Relaxed structures: Tl3NbO4

Hydrostatic pressure was applied to Tl3NbO4. The atoms and the lattice relaxed at each pressure.

Tl3NbO4 (Imm2), at 2 GPa, relaxed in r2SCAN:
{"group": "Imm2", "cell": {"a": 6.093, "b": 8.26, "c": 6.344}, "sites": [["Nb", "2b", 0, 0.5, 0.943], ["O", "4c", 0.2408, 0, 0.2883], ["O", "4d", 0, 0.3163, 0.1067], ["Tl", "2a", 0, 0, 0.9779], ["Tl", "4d", 0, 0.2316, 0.4715]]}

Tl3NbO4 (Imm2), at 2 GPa, relaxed in PBEsol:
{"group": "Imm2", "cell": {"a": 6.059, "b": 8.196, "c": 6.246}, "sites": [["Nb", "2b", 0, 0.5, 0.9422], ["O", "4c", 0.2401, 0, 0.2849], ["O", "4d", 0, 0.3148, 0.108], ["Tl", "2a", 0, 0, 0.972], ["Tl", "4d", 0, 0.2298, 0.4769]]}

Tl3NbO4 (Imm2), at 4 GPa, relaxed in r2SCAN:
{"group": "Imm2", "cell": {"a": 6.012, "b": 8.141, "c": 6.215}, "sites": [["Nb", "2b", 0, 0.5, 0.9413], ["O", "4c", 0.2379, 0, 0.2845], ["O", "4d", 0, 0.3137, 0.1078], ["Tl", "2a", 0, 0, 0.9688], ["Tl", "4d", 0, 0.2335, 0.4795]]}

Tl3NbO4 (Imm2), at 4 GPa, relaxed in PBEsol:
{"group": "Imm2", "cell": {"a": 5.969, "b": 8.073, "c": 6.133}, "sites": [["Nb", "2b", 0, 0.5, 0.9406], ["O", "4c", 0.237, 0, 0.2812], ["O", "4d", 0, 0.312, 0.109], ["Tl", "2a", 0, 0, 0.9633], ["Tl", "4d", 0, 0.2325, 0.4847]]}

Tl3NbO4 (Imm2), at 6 GPa, relaxed in r2SCAN:
{"group": "Imm2", "cell": {"a": 5.939, "b": 8.043, "c": 6.129}, "sites": [["Nb", "2b", 0, 0.5, 0.9401], ["O", "4c", 0.2352, 0, 0.2821], ["O", "4d", 0, 0.3115, 0.1086], ["Tl", "2a", 0, 0, 0.9623], ["Tl", "4d", 0, 0.2354, 0.485]]}

Tl3NbO4 (Imm2), at 6 GPa, relaxed in PBEsol:
{"group": "Imm2", "cell": {"a": 5.888, "b": 7.974, "c": 6.059}, "sites": [["Nb", "2b", 0, 0.5, 0.9397], ["O", "4c", 0.2343, 0, 0.279], ["O", "4d", 0, 0.3096, 0.1097], ["Tl", "2a", 0, 0, 0.957], ["Tl", "4d", 0, 0.2351, 0.4899]]}
